Relaxed structures from a DFT study of these cases:
- MoCl5 adsorbed on a full inhibitor layer of pivalic acid (bound by tBuCOOH + OH* → C5H9O2* + H2O; 3.6 per nm²) on amorphous Al2O3 with 7.2 OH per nm²
- the reaction [C5H9O2]* + MoCl5 → Cl* + [C5H9O2]MoCl4* at a full inhibitor layer of pivalic acid (bound by tBuCOOH + OH* → C5H9O2* + H2O; 3.6 per nm²) on amorphous Al2O3 with 7.2 OH per nm²
- the reaction MoCl5 → MoCl4* + Cl* at a full inhibitor layer of pivalic acid (bound by tBuCOOH + OH* → C5H9O2* + H2O; 3.6 per nm²) on amorphous Al2O3 with 7.2 OH per nm²
- the reaction O-H* + MoCl5 → O-MoCl4* + HCl at a full inhibitor layer of pivalic acid (bound by tBuCOOH + OH* → C5H9O2* + H2O; 3.6 per nm²) on amorphous Al2O3 with 7.2 OH per nm²
- MoCl5 adsorbed on a full inhibitor layer of pivalic acid (bound by tBuCOOH + OH* → C5H9O2* + H2O; 3.6 per nm²), less one molecule per cell, on amorphous Al2O3 with 7.2 OH per nm²
- the reaction MoCl5 → MoCl4* + Cl* at a full inhibitor layer of pivalic acid (bound by tBuCOOH + OH* → C5H9O2* + H2O; 3.6 per nm²), less one molecule per cell, on amorphous Al2O3 with 7.2 OH per nm²
- the reaction O-H* + MoCl5 → O-MoCl4* + HCl at a full inhibitor layer of pivalic acid (bound by tBuCOOH + OH* → C5H9O2* + H2O; 3.6 per nm²), less one molecule per cell, on amorphous Al2O3 with 7.2 OH per nm²
- the reaction [C5H9O2]* + MoCl5 → Cl* + [C5H9O2]MoCl4 at a full inhibitor layer of pivalic acid (bound by tBuCOOH + OH* → C5H9O2* + H2O; 3.6 per nm²), less one molecule per cell, on amorphous Al2O3 with 7.2 OH per nm²

They can include metastable forms and reference structures, such as a clean host or a free molecule. Learned potentials proposed many of the starting structures, and made any amorphous part.

A slab (Al36C15Cl5H38MoO64, net moment 1 μB), relaxed in r2SCAN+rVV10 with the first 52 atoms held:
159
Lattice="10.3634 0 0 -0.0736 10.699 0 0 0 30" pbc="T T F"
H 0.559 4.656 6
H 9.607 0.713 6.199
H 5.632 10.403 6.731
O 0.467 5.129 6.829
O 9.748 10.666 6.761
H 9.216 6.821 7.071
O 5.081 10.394 7.52
H 5.85 3.325 7.611
H 1.074 0.032 7.696
O 8.667 6.339 7.703
O 9.895 2.857 7.856
O 7.309 9.059 7.923
O 7.394 1.112 8.008
O 5.21 2.731 8.013
O 2.407 3.369 8.13
Al 9.449 4.684 8.081
Al 1.776 5.05 8.104
O 2.843 6.349 8.106
Al 8.641 10.293 8.097
O 1.708 0.529 8.281
Al 1.059 2.227 8.485
Al 5.694 1.061 8.626
O 7.882 4.029 8.639
O 9.609 8.793 8.656
Al 8.473 2.212 8.85
Al 5.698 9.097 8.78
Al 8.071 7.672 8.858
O 3.776 9.044 9.201
Al 3.864 3.176 9.336
O 0.419 4.942 9.326
O 9.387 0.712 9.424
Al 3.141 7.388 9.432
O 4.031 1.361 9.509
O 6.329 7.542 9.528
Al 2.936 10.63 9.5
O 5.972 10.427 9.972
Al 6.879 4.149 10.114
O 0.801 2.328 10.245
O 5.134 4.168 10.174
Al 10.305 8.272 10.16
O 1.593 7.613 10.329
O 9.011 7.104 10.36
O 7.605 2.534 10.503
O 2.728 4.054 10.619
Al 0.226 0.58 10.739
O 4.096 6.629 10.674
Al 0.954 4.024 10.781
O 1.936 10.629 10.955
O 7.274 5.504 11.122
Al 5.875 6.843 11.183
O 9.971 9.604 11.252
Al 4.009 4.947 11.604
Al 8.877 5.94 11.709
Al 5.941 10.13 11.655
O 10.056 4.571 11.937
Al 8.062 1.819 12.091
Al 1.964 7.283 12.069
O 9.778 1.301 12.235
O 6.409 8.422 12.173
O 4.432 10.489 12.537
O 6.965 0.539 12.573
O 2.476 5.671 12.556
O 5.224 5.985 12.624
O 0.248 7.487 12.688
Al 2.568 10.408 12.682
O 4.526 3.579 12.77
Al 10.084 9.195 12.92
O 2.748 8.529 13.036
O 2.336 1.457 13.198
O 7.669 3.153 13.154
O 8.633 5.99 13.518
O 0.901 10.252 13.575
Al 0.443 1.249 13.775
Al 3.529 2.544 13.765
Al 6.048 3.322 13.752
Al 9.642 4.357 13.787
Al 7.06 8.425 13.848
Al 5.295 0.168 14.121
O 8.787 8.837 14.067
O 0.264 2.937 14.307
Al 2.275 5.405 14.281
Al 5.169 6.119 14.329
Al 9.991 7.001 14.437
O 5.084 1.881 14.468
O 0.579 5.505 14.516
H 1.604 3.363 14.701
O 2.598 3.726 14.736
O 6.51 7.111 14.85
O 6.557 9.88 14.77
O 6.03 4.669 14.888
O 3.512 6.591 14.88
Al 2.812 8.349 14.87
O 3.653 10.06 14.938
O 9.269 1.001 14.97
O 1.017 8.042 15.152
O 8.701 4.146 15.36
Al 7.606 5.575 15.377
Al 8.16 10.397 15.515
H 3.148 10.659 15.539
Al 9.444 2.609 15.827
O 1.859 1.143 15.932
O 8.936 6.74 15.898
H 0.69 8.522 15.939
H 8.842 7.443 16.553
O 2.862 8.364 16.79
O 7.275 0.439 16.922
C 1.585 1.906 16.889
H 4.373 1.881 16.916
O 0.511 2.594 16.948
Cl 9.514 9.44 17.039
H 3.786 3.535 17.105
O 8.389 2.308 17.328
O 4.955 8.309 17.372
C 3.884 2.571 17.607
Cl 6.74 5.283 17.633
C 7.707 1.331 17.724
C 3.694 8.175 17.689
H 3.095 10.667 18.019
C 2.526 2.046 18.082
H 2.775 5.78 18.126
H 5.583 8.122 18.099
H 4.537 2.713 18.469
H 1.16 7.657 18.469
C 2.656 0.653 18.695
H 1.748 3.97 18.722
H 4.437 5.846 18.749
Cl 9.79 5.469 18.752
O 7.355 7.931 18.825
H 1.665 0.25 18.909
C 3.41 6.155 18.932
H 5.355 0.669 19.026
C 3.255 7.688 19.047
C 1.943 2.984 19.134
H 6.378 9.986 19.098
C 7.451 1.193 19.215
C 1.782 7.995 19.294
H 6.386 3.081 19.427
H 1.608 9.057 19.449
C 6.262 0.283 19.486
H 1 2.606 19.529
Mo 7.885 6.492 19.504
H 8.788 10.233 19.493
H 3.213 0.71 19.632
H 9.606 1.146 19.557
H 8.123 3.195 19.693
C 8.723 0.563 19.821
C 7.247 2.565 19.847
H 3.073 5.709 19.868
H 2.651 3.083 19.96
H 5.171 8.031 20.082
H 1.457 7.467 20.191
C 4.108 8.249 20.183
H 3.981 9.328 20.27
H 6.102 0.208 20.564
H 8.617 0.567 20.908
H 7.087 2.448 20.92
Cl 6.351 5.563 20.925
H 3.784 7.79 21.118
Cl 9.048 7.346 21.314

A slab (Al36C15Cl4H37MoO64, net moment 1 μB), relaxed in r2SCAN+rVV10 with the first 52 atoms held:
157
Lattice="10.3634 0 0 -0.0736 10.699 0 0 0 30" pbc="T T F"
H 0.559 4.656 6
H 9.607 0.713 6.199
H 5.632 10.403 6.731
O 0.467 5.129 6.829
O 9.748 10.666 6.761
H 9.216 6.821 7.071
O 5.081 10.394 7.52
H 5.85 3.325 7.611
H 1.074 0.032 7.696
O 8.667 6.339 7.703
O 9.895 2.857 7.856
O 7.309 9.059 7.923
O 7.394 1.112 8.008
O 5.21 2.731 8.013
O 2.407 3.369 8.13
Al 9.449 4.684 8.081
Al 1.776 5.05 8.104
O 2.843 6.349 8.106
Al 8.641 10.293 8.097
O 1.708 0.529 8.281
Al 1.059 2.227 8.485
Al 5.694 1.061 8.626
O 7.882 4.029 8.639
O 9.609 8.793 8.656
Al 8.473 2.212 8.85
Al 5.698 9.097 8.78
Al 8.071 7.672 8.858
O 3.776 9.044 9.201
Al 3.864 3.176 9.336
O 0.419 4.942 9.326
O 9.387 0.712 9.424
Al 3.141 7.388 9.432
O 4.031 1.361 9.509
O 6.329 7.542 9.528
Al 2.936 10.63 9.5
O 5.972 10.427 9.972
Al 6.879 4.149 10.114
O 0.801 2.328 10.245
O 5.134 4.168 10.174
Al 10.305 8.272 10.16
O 1.593 7.613 10.329
O 9.011 7.104 10.36
O 7.605 2.534 10.503
O 2.728 4.054 10.619
Al 0.226 0.58 10.739
O 4.096 6.629 10.674
Al 0.954 4.024 10.781
O 1.936 10.629 10.955
O 7.274 5.504 11.122
Al 5.875 6.843 11.183
O 9.971 9.604 11.252
Al 4.009 4.947 11.604
Al 8.888 5.939 11.7
Al 5.893 10.154 11.657
O 10.046 4.564 11.937
Al 8.084 1.814 12.114
Al 1.997 7.283 12.075
O 6.383 8.443 12.163
O 9.791 1.297 12.253
O 2.481 5.652 12.548
O 6.919 0.573 12.561
O 5.229 5.965 12.605
O 0.256 7.436 12.622
O 4.4 10.492 12.587
Al 2.529 10.391 12.676
O 4.517 3.555 12.783
Al 10.103 9.156 12.891
O 2.722 8.531 13.091
O 2.33 1.42 13.237
O 7.711 3.146 13.236
O 8.601 5.939 13.538
O 0.872 10.229 13.567
Al 3.537 2.491 13.778
Al 6.038 3.269 13.754
Al 9.641 4.35 13.787
Al 7.078 8.442 13.816
Al 0.423 1.211 13.9
O 8.835 8.618 13.982
Al 5.354 0.102 14.154
Al 2.26 5.363 14.269
Al 5.131 6.11 14.301
O 0.144 2.926 14.361
Al 10.014 7.047 14.372
O 5.102 1.836 14.476
O 0.557 5.517 14.458
O 2.57 3.679 14.743
H 1.604 3.324 14.762
O 6.509 7.101 14.773
O 6.706 9.889 14.772
O 9.109 0.98 14.908
O 6.014 4.656 14.851
O 3.495 6.514 14.862
Al 2.833 8.29 14.993
O 4.072 9.699 15.089
Al 7.549 5.602 15.165
O 0.99 8.064 15.158
O 8.717 4.266 15.505
Al 8.256 10.3 15.628
O 1.405 1.08 15.715
Al 9.193 2.556 15.767
H 0.512 8.677 15.789
O 8.989 6.731 15.958
H 4.449 9.571 16.032
O 9.54 9.42 16.439
H 3.729 0.95 16.514
C 1.186 1.671 16.795
H 3.798 2.677 16.917
O 2.937 8.104 16.864
O 0.12 2.345 17.034
O 7.836 2.331 17.061
O 7.498 0.142 17.167
C 3.606 1.677 17.311
Cl 1.117 5.829 17.352
H 9.481 9.361 17.395
Cl 6.846 5.82 17.534
O 4.859 9.041 17.461
Mo 9.255 6.023 17.605
C 7.494 1.29 17.697
H 3.828 5.734 17.696
C 3.906 8.283 17.703
H 2.035 10.097 17.811
C 2.208 1.574 17.914
H 4.351 1.465 18.076
C 2.017 0.193 18.549
H 2.035 3.646 18.535
C 3.88 5.982 18.759
H 1.04 0.111 19.033
C 2.012 2.65 18.975
C 3.81 7.508 19.034
H 1.639 7.754 19.05
H 6.919 3.533 19.058
Cl 9.263 4.375 19.141
Cl 9.222 7.736 19.075
H 5.376 0.16 19.187
C 7.191 1.366 19.185
H 4.808 5.571 19.151
H 2.786 0.054 19.311
H 5.439 2.633 19.336
H 3.058 5.472 19.259
H 9.322 1.898 19.409
H 6.768 9.938 19.415
H 1.065 2.532 19.499
H 5.919 7.741 19.503
C 6.503 2.675 19.574
C 6.358 0.183 19.654
H 8.949 0.194 19.694
H 2.818 2.579 19.71
C 2.482 7.844 19.729
C 8.589 1.217 19.833
C 4.948 7.886 19.976
H 2.493 8.854 20.138
H 4.868 8.923 20.295
H 6.598 2.833 20.65
H 2.329 7.152 20.56
H 6.232 0.25 20.738
H 8.507 1.406 20.905
H 4.895 7.253 20.865

A molecule (C5Cl4H9MoO2, net moment 1 μB), relaxed in r2SCAN+rVV10:
21
C5Cl4H9MoO2
C 0.664 1.527 1.234
C 0.088 0.125 0.99
C -1.246 -0.052 1.71
C 1.098 -0.945 1.441
C -0.097 -0.046 -0.486
O 0.863 0.126 -1.313
O -1.197 -0.386 -1.026
H -0.027 2.301 0.897
H 1.612 1.658 0.712
H 0.832 1.659 2.304
H -1.975 0.688 1.38
H -1.665 -1.042 1.532
H -1.091 0.071 2.782
H 2.05 -0.827 0.925
H 1.265 -0.84 2.514
H 0.719 -1.95 1.249
Mo -0.338 -0.359 -2.96
Cl 1.376 -0.058 -4.371
Cl -0.899 1.884 -3.076
Cl -2.306 -0.97 -3.83
Cl 0.273 -2.566 -2.608
